Relaxed structures from a DFT study of As on Au's site at the coherent twin boundary on (111) in Au (Fm-3m)

They can include metastable forms, forms that only their symmetry keeps from distorting, and reference structures, such as a clean host or a free molecule. Many lattices were held, and may come from another functional. Learned potentials proposed many of the starting structures, and made any amorphous part.

A periodic cell with the fault and a point defect at one site (1 As and 167 Au atoms), relaxed in r2SCAN:
168
Lattice="8.7537 -5.054 0 0 10.108 0 0 0 33.4169" pbc="T T T"
Au 5.835 -3.369 2.349
Au 1.459 -0.842 2.348
Au 0 1.685 2.348
Au 2.919 1.685 2.349
Au 7.295 4.212 2.348
Au 0 6.738 2.349
Au 4.376 -0.841 2.35
Au 7.295 -0.844 2.35
Au 5.837 1.685 2.35
Au 1.459 4.21 2.35
Au 4.378 4.213 2.35
Au 2.917 6.739 2.35
Au 7.293 -4.211 4.736
Au 2.914 -1.682 4.737
Au 5.83 -1.683 4.731
Au 1.46 0.843 4.736
Au 4.381 0.847 4.731
Au 7.297 0.837 4.731
Au 0 3.365 4.737
Au 2.924 3.371 4.731
Au 5.84 3.372 4.737
Au 1.457 5.891 4.731
Au 4.373 5.901 4.731
Au 0 8.422 4.736
Au 4.374 -2.525 7.132
Au 7.286 -2.519 7.132
As 0 0 7.132
Au 2.929 0.004 7.132
Au 5.836 0 7.132
Au 1.468 2.535 7.132
Au 4.38 2.529 7.132
Au 7.292 2.516 7.132
Au 0 5.05 7.132
Au 2.918 5.054 7.132
Au 5.825 5.058 7.132
Au 1.461 7.57 7.132
Au 7.293 -4.211 9.528
Au 2.914 -1.682 9.527
Au 5.83 -1.683 9.533
Au 1.46 0.843 9.528
Au 4.381 0.847 9.533
Au 7.297 0.837 9.533
Au 0 3.365 9.527
Au 2.924 3.371 9.533
Au 5.84 3.372 9.527
Au 1.457 5.891 9.533
Au 4.373 5.901 9.533
Au 0 8.422 9.528
Au 5.835 -3.369 11.915
Au 1.459 -0.842 11.915
Au 4.376 -0.841 11.913
Au 7.295 -0.844 11.913
Au 0 1.685 11.915
Au 2.919 1.685 11.915
Au 5.837 1.685 11.913
Au 1.459 4.21 11.913
Au 4.378 4.213 11.913
Au 7.295 4.212 11.915
Au 0 6.738 11.915
Au 2.917 6.739 11.913
Au 4.377 -2.527 14.295
Au 7.295 -2.527 14.297
Au 0 0 14.298
Au 2.918 0 14.297
Au 5.836 0 14.295
Au 1.459 2.527 14.297
Au 4.377 2.527 14.295
Au 7.295 2.527 14.297
Au 0 5.054 14.295
Au 2.918 5.054 14.295
Au 5.836 5.054 14.297
Au 1.459 7.581 14.297
Au 7.295 -4.212 16.681
Au 2.918 -1.685 16.678
Au 5.836 -1.685 16.678
Au 1.459 0.842 16.681
Au 4.377 0.842 16.678
Au 7.295 0.843 16.678
Au 0 3.37 16.678
Au 2.918 3.369 16.678
Au 5.836 3.369 16.678
Au 1.459 5.896 16.678
Au 4.377 5.896 16.678
Au 0 8.424 16.681
Au 5.835 -3.369 19.062
Au 1.46 -0.843 19.062
Au 4.377 -0.841 19.062
Au 7.294 -0.843 19.062
Au 0 1.686 19.062
Au 2.919 1.685 19.062
Au 5.837 1.684 19.062
Au 1.46 4.211 19.062
Au 4.377 4.213 19.062
Au 7.294 4.211 19.062
Au 0 6.738 19.062
Au 2.917 6.738 19.062
Au 4.377 -2.527 21.446
Au 7.295 -2.528 21.445
Au 0 0 21.445
Au 2.917 0 21.445
Au 5.836 0 21.445
Au 1.459 2.526 21.445
Au 4.377 2.527 21.446
Au 7.295 2.527 21.445
Au 0 5.054 21.446
Au 2.918 5.054 21.445
Au 5.836 5.054 21.445
Au 1.458 7.581 21.445
Au 7.294 -4.211 23.84
Au 2.915 -1.683 23.84
Au 5.836 -1.684 23.84
Au 1.459 0.843 23.84
Au 4.377 0.842 23.84
Au 7.294 0.842 23.84
Au 0 3.366 23.84
Au 2.918 3.37 23.84
Au 5.839 3.371 23.84
Au 1.46 5.896 23.84
Au 4.376 5.896 23.84
Au 0 8.423 23.84
Au 4.377 -2.527 26.234
Au 7.295 -2.528 26.235
Au 0 0 26.235
Au 2.917 0 26.235
Au 5.836 0 26.235
Au 1.459 2.526 26.235
Au 4.377 2.527 26.234
Au 7.295 2.527 26.235
Au 0 5.054 26.234
Au 2.918 5.054 26.235
Au 5.836 5.054 26.235
Au 1.458 7.581 26.235
Au 5.835 -3.369 28.618
Au 1.46 -0.843 28.618
Au 4.377 -0.841 28.618
Au 7.294 -0.843 28.618
Au 0 1.686 28.618
Au 2.919 1.685 28.618
Au 5.837 1.684 28.618
Au 1.46 4.211 28.618
Au 4.377 4.213 28.618
Au 7.294 4.211 28.618
Au 0 6.738 28.618
Au 2.917 6.738 28.618
Au 7.295 -4.212 31
Au 2.918 -1.685 31.002
Au 5.836 -1.685 31.003
Au 1.459 0.842 31
Au 4.377 0.842 31.003
Au 7.295 0.843 31.003
Au 0 3.37 31.002
Au 2.918 3.369 31.003
Au 5.836 3.369 31.002
Au 1.459 5.896 31.003
Au 4.377 5.896 31.003
Au 0 8.424 31
Au 4.377 -2.527 33.386
Au 7.295 -2.527 33.383
Au 0 0 33.382
Au 2.918 0 33.383
Au 5.836 0 33.385
Au 1.459 2.527 33.383
Au 4.377 2.527 33.386
Au 7.295 2.527 33.383
Au 0 5.054 33.386
Au 2.918 5.054 33.385
Au 5.836 5.054 33.383
Au 1.459 7.581 33.383

A periodic cell with the fault and a point defect at one site (1 As and 167 Au atoms), relaxed in r2SCAN:
168
Lattice="8.7537 -5.054 0 0 10.108 0 0 0 33.4169" pbc="T T T"
Au 5.834 -3.368 2.35
Au 8.752 -3.369 2.349
Au 4.377 -0.843 2.349
Au 7.293 -0.842 2.35
Au 2.919 1.685 2.349
Au 5.837 1.686 2.35
Au 1.459 4.212 2.349
Au 4.379 4.212 2.35
Au 7.294 4.211 2.349
Au 0 6.737 2.35
Au 2.918 6.737 2.35
Au 1.459 9.264 2.349
Au 5.836 -1.685 4.737
Au 8.752 -1.682 4.737
As 1.459 0.842 4.739
Au 4.38 0.843 4.737
Au 7.295 0.842 4.736
Au 2.92 3.372 4.737
Au 5.836 3.369 4.737
Au 8.753 3.367 4.737
Au 1.459 5.896 4.737
Au 4.377 5.896 4.736
Au 7.292 5.897 4.737
Au 2.919 8.421 4.737
Au 4.379 -2.528 7.135
Au 7.293 -2.526 7.137
Au 2.92 -0.001 7.138
Au 5.837 -0.001 7.135
Au 1.459 2.529 7.138
Au 4.378 2.528 7.137
Au 7.293 2.526 7.135
Au 0 5.056 7.135
Au 2.917 5.056 7.135
Au 5.834 5.053 7.135
Au 8.752 5.053 7.138
Au 1.459 7.579 7.137
Au 7.294 -4.212 9.531
Au 2.918 -1.685 9.531
Au 5.835 -1.684 9.531
Au 1.459 0.842 9.531
Au 4.378 0.842 9.531
Au 7.295 0.842 9.53
Au 0 3.37 9.531
Au 2.918 3.37 9.531
Au 5.836 3.37 9.531
Au 1.459 5.896 9.531
Au 4.377 5.896 9.53
Au 0 8.423 9.531
Au 5.836 -3.369 11.913
Au 1.459 -0.842 11.913
Au 4.377 -0.842 11.914
Au 7.295 -0.842 11.913
Au 0 1.685 11.913
Au 2.918 1.685 11.913
Au 5.836 1.685 11.913
Au 1.459 4.212 11.914
Au 4.377 4.212 11.913
Au 7.295 4.212 11.914
Au 0 6.738 11.913
Au 2.918 6.738 11.913
Au 4.377 -2.527 14.296
Au 7.295 -2.527 14.296
Au 0 0 14.297
Au 2.918 0 14.297
Au 5.836 0 14.296
Au 1.459 2.527 14.297
Au 4.376 2.527 14.296
Au 7.295 2.527 14.296
Au 0 5.054 14.296
Au 2.918 5.054 14.296
Au 5.836 5.054 14.296
Au 1.459 7.581 14.296
Au 7.295 -4.212 16.68
Au 2.918 -1.685 16.68
Au 5.836 -1.685 16.679
Au 1.459 0.842 16.68
Au 4.377 0.842 16.68
Au 7.295 0.842 16.679
Au 0 3.37 16.68
Au 2.918 3.37 16.68
Au 5.836 3.369 16.679
Au 1.459 5.897 16.679
Au 4.377 5.896 16.679
Au 0 8.423 16.68
Au 5.836 -3.369 19.063
Au 1.459 -0.842 19.063
Au 4.377 -0.842 19.063
Au 7.295 -0.842 19.063
Au 0 1.684 19.063
Au 2.917 1.684 19.063
Au 5.836 1.685 19.063
Au 1.459 4.211 19.063
Au 4.377 4.211 19.063
Au 7.295 4.212 19.063
Au 0 6.739 19.063
Au 2.918 6.739 19.063
Au 4.376 -2.527 21.446
Au 7.295 -2.527 21.446
Au 0 0 21.446
Au 2.918 0 21.446
Au 5.836 0.001 21.446
Au 1.459 2.527 21.446
Au 4.377 2.527 21.446
Au 7.295 2.527 21.446
Au -0.001 5.054 21.446
Au 2.919 5.054 21.446
Au 5.836 5.055 21.446
Au 1.459 7.581 21.446
Au 7.295 -4.212 23.84
Au 2.918 -1.684 23.84
Au 5.836 -1.685 23.84
Au 1.459 0.842 23.839
Au 4.376 0.842 23.84
Au 7.295 0.842 23.84
Au 0 3.369 23.84
Au 2.918 3.369 23.84
Au 5.836 3.369 23.84
Au 1.459 5.896 23.84
Au 4.377 5.896 23.84
Au 0 8.424 23.84
Au 4.376 -2.527 26.233
Au 7.295 -2.527 26.233
Au 0 0 26.233
Au 2.918 0 26.233
Au 5.836 0.001 26.233
Au 1.459 2.527 26.233
Au 4.377 2.527 26.233
Au 7.295 2.527 26.233
Au -0.001 5.054 26.233
Au 2.918 5.054 26.233
Au 5.836 5.055 26.233
Au 1.459 7.581 26.233
Au 5.836 -3.369 28.617
Au 1.459 -0.842 28.615
Au 4.377 -0.842 28.616
Au 7.295 -0.843 28.617
Au 0 1.685 28.615
Au 2.918 1.685 28.615
Au 5.836 1.685 28.617
Au 1.459 4.211 28.616
Au 4.377 4.211 28.617
Au 7.295 4.212 28.616
Au 0 6.739 28.617
Au 2.918 6.739 28.617
Au 7.295 -4.212 30.999
Au 2.918 -1.685 30.999
Au 5.835 -1.684 31
Au 1.459 0.842 30.998
Au 4.377 0.842 30.999
Au 7.295 0.842 30.999
Au 0 3.37 30.999
Au 2.918 3.37 30.999
Au 5.836 3.37 31
Au 1.459 5.896 31
Au 4.377 5.896 30.999
Au 0 8.423 30.999
Au 4.376 -2.527 33.383
Au 7.294 -2.527 33.381
Au 0 0 33.38
Au 2.918 0 33.38
Au 5.836 0.001 33.383
Au 1.459 2.527 33.38
Au 4.377 2.527 33.381
Au 7.295 2.527 33.383
Au 0 5.054 33.383
Au 2.918 5.054 33.383
Au 5.836 5.054 33.383
Au 1.459 7.58 33.381

A periodic cell with the fault and a point defect at one site (1 As and 167 Au atoms), relaxed in r2SCAN:
168
Lattice="8.7537 -5.054 0 0 10.108 0 0 0 33.4169" pbc="T T T"
Au 5.836 -3.369 2.353
Au 8.751 -3.369 2.353
Au 4.378 -0.845 2.353
Au 7.295 -0.842 2.353
As 2.918 1.685 2.354
Au 5.839 1.685 2.353
Au 1.457 4.214 2.353
Au 4.378 4.214 2.353
Au 7.295 4.212 2.353
Au 0 6.739 2.353
Au 2.918 6.739 2.353
Au 1.458 9.263 2.353
Au 2.918 -1.685 4.741
Au 5.838 -1.685 4.74
Au 1.458 0.842 4.742
Au 4.378 0.842 4.742
Au 7.296 0.841 4.74
Au 0 3.37 4.741
Au 2.918 3.371 4.742
Au 5.836 3.37 4.741
Au 8.752 3.369 4.74
Au 1.459 5.898 4.74
Au 4.377 5.898 4.74
Au 7.293 5.895 4.74
Au 4.378 -2.527 7.135
Au 7.295 -2.528 7.135
Au 2.918 0 7.138
Au 5.837 -0.001 7.137
Au 1.459 2.527 7.138
Au 4.377 2.527 7.138
Au 7.295 2.526 7.135
Au 0.001 5.054 7.135
Au 2.918 5.055 7.137
Au 5.835 5.054 7.135
Au 8.753 5.053 7.137
Au 1.458 7.581 7.135
Au 7.295 -4.212 9.53
Au 2.918 -1.686 9.53
Au 5.836 -1.685 9.53
Au 1.459 0.843 9.53
Au 4.377 0.843 9.53
Au 7.295 0.842 9.53
Au -0.001 3.37 9.53
Au 2.918 3.369 9.53
Au 5.837 3.37 9.53
Au 1.459 5.896 9.53
Au 4.377 5.896 9.53
Au 0 8.423 9.53
Au 5.836 -3.369 11.912
Au 1.459 -0.842 11.912
Au 4.377 -0.842 11.912
Au 7.295 -0.842 11.913
Au 0 1.685 11.912
Au 2.918 1.685 11.914
Au 5.836 1.685 11.912
Au 1.459 4.212 11.912
Au 4.377 4.212 11.912
Au 7.295 4.212 11.913
Au 0 6.739 11.912
Au 2.918 6.739 11.913
Au 4.377 -2.527 14.296
Au 7.295 -2.527 14.296
Au 0.001 0 14.296
Au 2.918 0 14.296
Au 5.835 0 14.296
Au 1.459 2.527 14.296
Au 4.377 2.527 14.296
Au 7.295 2.527 14.296
Au 0 5.054 14.296
Au 2.918 5.053 14.296
Au 5.835 5.054 14.296
Au 1.459 7.581 14.296
Au 7.295 -4.211 16.678
Au 2.918 -1.684 16.679
Au 5.836 -1.685 16.678
Au 1.459 0.843 16.679
Au 4.377 0.843 16.679
Au 7.295 0.843 16.678
Au 0 3.369 16.679
Au 2.918 3.369 16.679
Au 5.836 3.369 16.679
Au 1.459 5.896 16.678
Au 4.377 5.896 16.678
Au 0 8.423 16.678
Au 5.836 -3.369 19.062
Au 1.459 -0.842 19.062
Au 4.377 -0.842 19.062
Au 7.295 -0.842 19.062
Au 0 1.684 19.062
Au 2.918 1.685 19.062
Au 5.836 1.684 19.062
Au 1.459 4.212 19.062
Au 4.377 4.212 19.062
Au 7.295 4.212 19.062
Au 0 6.739 19.062
Au 2.918 6.739 19.062
Au 4.377 -2.527 21.445
Au 7.295 -2.527 21.445
Au 0 0 21.445
Au 2.918 0 21.445
Au 5.835 0 21.445
Au 1.459 2.527 21.445
Au 4.377 2.527 21.445
Au 7.295 2.527 21.445
Au 0 5.054 21.445
Au 2.918 5.054 21.445
Au 5.836 5.054 21.445
Au 1.459 7.581 21.445
Au 7.295 -4.211 23.839
Au 2.918 -1.684 23.839
Au 5.835 -1.685 23.839
Au 1.459 0.842 23.838
Au 4.377 0.842 23.838
Au 7.295 0.843 23.839
Au 0 3.369 23.839
Au 2.918 3.37 23.838
Au 5.836 3.369 23.839
Au 1.458 5.896 23.839
Au 4.377 5.896 23.839
Au 0 8.423 23.839
Au 4.377 -2.527 26.233
Au 7.295 -2.527 26.233
Au 0 0 26.233
Au 2.918 0 26.232
Au 5.836 0 26.233
Au 1.459 2.527 26.232
Au 4.377 2.527 26.232
Au 7.295 2.527 26.233
Au 0 5.054 26.233
Au 2.918 5.054 26.233
Au 5.836 5.054 26.233
Au 1.459 7.581 26.233
Au 5.836 -3.369 28.615
Au 1.459 -0.843 28.615
Au 4.377 -0.843 28.615
Au 7.294 -0.842 28.616
Au 0 1.685 28.615
Au 2.918 1.685 28.614
Au 5.836 1.685 28.615
Au 1.459 4.212 28.615
Au 4.377 4.212 28.615
Au 7.295 4.212 28.616
Au 0 6.739 28.615
Au 2.918 6.738 28.616
Au 7.295 -4.211 30.999
Au 2.918 -1.686 30.997
Au 5.835 -1.685 30.999
Au 1.459 0.842 30.996
Au 4.377 0.842 30.996
Au 7.295 0.843 30.999
Au -0.001 3.37 30.997
Au 2.918 3.369 30.996
Au 5.837 3.37 30.997
Au 1.458 5.896 30.999
Au 4.377 5.896 30.999
Au 0 8.423 30.999
Au 7.293 -2.526 33.383
Au 0 0 33.382
Au 2.918 -0.002 33.381
Au 5.836 0 33.382
Au 8.752 0.001 33.383
Au 1.458 2.528 33.381
Au 4.378 2.528 33.381
Au 7.296 2.528 33.383
Au 2.918 5.054 33.382
Au 5.838 5.055 33.383
Au 1.459 7.579 33.383
Au 4.376 7.579 33.383

A periodic cell with the fault and a point defect at one site (1 As and 167 Au atoms), relaxed in r2SCAN:
168
Lattice="8.7537 -5.054 0 0 10.108 0 0 0 33.4169" pbc="T T T"
Au 5.835 -3.369 2.358
Au 1.461 -0.843 2.359
Au 4.378 -0.844 2.357
Au 7.295 -0.84 2.357
Au 0 1.686 2.359
Au 2.918 1.685 2.358
Au 5.834 1.684 2.357
Au 1.459 4.214 2.357
Au 4.375 4.21 2.357
Au 7.293 4.211 2.359
Au 0 6.738 2.358
Au 2.92 6.738 2.357
Au 7.295 -4.212 4.743
Au 2.919 -1.685 4.742
Au 5.836 -1.684 4.741
Au 1.459 0.842 4.743
Au 4.377 0.842 4.741
Au 7.294 0.843 4.741
Au 0 3.37 4.742
Au 2.917 3.37 4.741
Au 5.835 3.369 4.742
Au 1.459 5.897 4.741
Au 4.377 5.896 4.741
Au 0 8.423 4.743
Au 4.377 -2.527 7.135
Au 7.294 -2.527 7.136
Au 0 0 7.137
Au 2.918 0 7.136
Au 5.836 0 7.136
Au 1.459 2.527 7.136
Au 4.377 2.527 7.135
Au 7.295 2.527 7.136
Au 0 5.054 7.135
Au 2.918 5.054 7.136
Au 5.836 5.054 7.136
Au 1.459 7.581 7.136
Au 7.295 -4.212 9.53
Au 2.918 -1.685 9.529
Au 5.836 -1.684 9.529
Au 1.459 0.842 9.53
Au 4.377 0.842 9.529
Au 7.295 0.842 9.529
Au 0 3.369 9.529
Au 2.918 3.37 9.529
Au 5.836 3.369 9.529
Au 1.459 5.896 9.529
Au 4.377 5.896 9.529
Au 0 8.423 9.53
Au 5.836 -3.369 11.912
Au 1.459 -0.842 11.912
Au 4.377 -0.842 11.912
Au 7.294 -0.843 11.912
Au 0 1.685 11.912
Au 2.918 1.685 11.912
Au 5.837 1.685 11.912
Au 1.459 4.211 11.912
Au 4.377 4.212 11.912
Au 7.295 4.212 11.912
Au 0 6.739 11.912
Au 2.917 6.739 11.912
Au 4.377 -2.527 14.296
Au 7.295 -2.527 14.295
Au 0 0 14.295
Au 2.918 0 14.295
Au 5.836 0 14.295
Au 1.459 2.527 14.295
Au 4.377 2.527 14.296
Au 7.295 2.527 14.295
Au 0 5.054 14.296
Au 2.918 5.054 14.295
Au 5.836 5.054 14.295
Au 1.459 7.581 14.295
Au 7.295 -4.212 16.678
Au 2.917 -1.684 16.678
Au 5.837 -1.684 16.678
Au 1.459 0.842 16.678
Au 4.377 0.842 16.678
Au 7.294 0.843 16.678
Au 0 3.369 16.678
Au 2.917 3.37 16.678
Au 5.836 3.37 16.678
Au 1.46 5.897 16.678
Au 4.377 5.896 16.678
Au 0 8.424 16.678
Au 5.836 -3.369 19.061
Au 1.459 -0.842 19.061
Au 4.377 -0.842 19.061
Au 7.295 -0.842 19.061
Au 0 1.684 19.061
Au 2.918 1.684 19.061
Au 5.836 1.685 19.061
Au 1.459 4.212 19.061
Au 4.377 4.212 19.061
Au 7.295 4.212 19.061
Au 0 6.739 19.061
Au 2.918 6.739 19.061
Au 4.377 -2.527 21.444
Au 7.295 -2.527 21.443
Au 0 0 21.444
Au 2.918 0 21.443
Au 5.836 0 21.444
Au 1.459 2.527 21.443
Au 4.376 2.527 21.444
Au 7.294 2.527 21.443
Au 0 5.054 21.444
Au 2.918 5.054 21.444
Au 5.835 5.054 21.443
Au 1.459 7.581 21.443
Au 7.295 -4.212 23.837
Au 2.918 -1.685 23.838
Au 5.836 -1.685 23.838
Au 1.459 0.842 23.837
Au 4.377 0.842 23.838
Au 7.295 0.843 23.838
Au 0 3.369 23.838
Au 2.918 3.369 23.838
Au 5.836 3.369 23.838
Au 1.459 5.897 23.838
Au 4.377 5.896 23.838
Au 0 8.424 23.837
Au 4.377 -2.527 26.232
Au 7.295 -2.527 26.231
Au 0 0 26.23
Au 2.918 0 26.231
Au 5.836 0 26.231
Au 1.459 2.527 26.231
Au 4.377 2.527 26.232
Au 7.295 2.527 26.231
Au 0 5.054 26.232
Au 2.918 5.054 26.231
Au 5.836 5.054 26.231
Au 1.459 7.581 26.231
Au 5.835 -3.369 28.613
Au 1.459 -0.842 28.612
Au 4.377 -0.842 28.615
Au 7.294 -0.843 28.615
Au 0 1.685 28.612
Au 2.919 1.685 28.613
Au 5.836 1.684 28.615
Au 1.459 4.211 28.615
Au 4.377 4.212 28.615
Au 7.295 4.212 28.612
Au 0 6.738 28.613
Au 2.917 6.738 28.615
Au 7.293 -4.211 30.997
Au 2.918 -1.685 30.998
Au 5.834 -1.684 30.999
Au 1.46 0.843 30.997
Au 4.378 0.844 30.999
Au 7.295 0.841 30.999
Au 0 3.37 30.998
Au 2.92 3.37 30.999
Au 5.835 3.369 30.998
Au 1.459 5.895 30.999
Au 4.375 5.898 30.999
Au 0 8.422 30.997
Au 4.377 -2.527 33.386
Au 7.293 -2.525 33.386
As 0 0 33.387
Au 2.921 0 33.386
Au 5.836 0 33.386
Au 1.46 2.529 33.386
Au 4.377 2.527 33.386
Au 7.293 2.525 33.386
Au 0 5.054 33.386
Au 2.918 5.054 33.386
Au 5.833 5.054 33.386
Au 1.46 7.579 33.386
